Relaxed structures: Im-3m Na(110) on Pm-3m Sr3SnO(110)

6 cells of Na(110) on 2 of Sr3SnO(110), with [1-1-1] along [1-10]; the film is strained by +0.1% and +0.1% in the plane and +0.1% along its normal. The learned potential PET-MAD placed the film on the substrate, for up to three pairs of terminations. DFT then relaxed up to 6 Å on each side of the interface, with the rest of the substrate held and the rest of the film rigid, and the same atoms of each slab alone.

The interface (Na24O8Sn8Sr24), relaxed in r2SCAN+rVV10:
64
Lattice="0 7.2564 0 -10.2621 0 0 0 0 38.4" pbc="T T F"
Sr -7.699 2.227 6.949
Sr -2.568 2.227 6.949
Sr -5.133 7.122 8.289
Sr -0.002 7.122 8.289
O -7.7 0.232 8.366
O -2.569 0.232 8.366
Sn -5.132 3.518 8.485
Sn -0.001 3.518 8.485
Sr -7.696 5.327 9.965
Sr -2.565 5.327 9.965
Sr -7.697 1.677 10.362
Sr -2.566 1.677 10.362
O -7.699 3.621 12.016
O -2.568 3.621 12.016
Sr -5.132 3.67 12.02
Sr -0.001 3.67 12.02
Sn -5.132 7.2 12.001
Sn -0.001 7.2 12.001
Sr -7.697 1.814 13.816
Sr -2.566 1.814 13.816
Sr -7.697 5.442 13.816
Sr -2.566 5.442 13.816
Sr -0.005 0.005 15.62
Sn -5.126 3.586 15.635
Sn -0.005 3.583 15.634
O -7.696 7.245 15.623
O -2.564 7.246 15.634
Sr -5.125 7.251 15.631
Sr -7.713 5.352 17.346
Sr -2.546 5.377 17.406
Sr -7.694 1.736 17.511
Sr -2.563 1.745 17.53
Sr -5.126 3.545 19.216
O -7.694 3.691 19.196
Sn -0.007 7.188 19.231
Sr 0.001 3.497 19.256
O -2.564 3.688 19.26
Sn -5.114 7.197 19.251
Sr -7.698 5.551 20.844
Na -7.641 1.898 20.905
Na -2.634 1.867 20.988
Sr -2.545 5.466 20.997
Na -10.176 0.575 22.587
Na -5.164 0.084 22.741
Na -5.498 3.484 23.212
Na -9.989 4.065 23.256
Na -1.984 2.784 25.098
Na -7.973 5.989 25.267
Na -1.478 6.54 25.408
Na -8.228 2.212 25.452
Na -4.689 4.924 25.834
Na -4.884 1.147 25.873
Na -9.952 1.044 28.49
Na -3.11 2.253 28.49
Na -6.531 3.462 28.49
Na -9.952 4.672 28.49
Na -3.11 5.881 28.49
Na -6.531 7.09 28.49
Na -4.821 1.048 31.448
Na -8.241 2.257 31.448
Na -1.4 3.466 31.448
Na -4.821 4.676 31.448
Na -8.241 5.885 31.448
Na -1.4 7.095 31.448

The strained slab of Im-3m Na(110) alone (Na24), relaxed in r2SCAN+rVV10:
24
Lattice="0 7.2564 0 -10.2621 0 0 0 0 22.4" pbc="T T F"
Na -9.95 1.005 6.79
Na -3.115 2.239 6.811
Na -6.539 3.443 6.831
Na -9.959 4.645 6.809
Na -3.124 5.877 6.787
Na -6.547 7.069 6.817
Na -4.826 1.025 9.716
Na -8.25 2.212 9.709
Na -1.401 3.438 9.712
Na -4.818 4.653 9.712
Na -8.247 5.849 9.721
Na -1.403 7.059 9.703
Na -9.956 1.026 12.656
Na -3.115 2.235 12.656
Na -6.535 3.444 12.656
Na -9.956 4.654 12.656
Na -3.115 5.863 12.656
Na -6.535 7.073 12.656
Na -4.825 1.03 15.613
Na -8.245 2.239 15.613
Na -1.404 3.448 15.613
Na -4.825 4.658 15.613
Na -8.245 5.867 15.613
Na -1.404 7.077 15.613
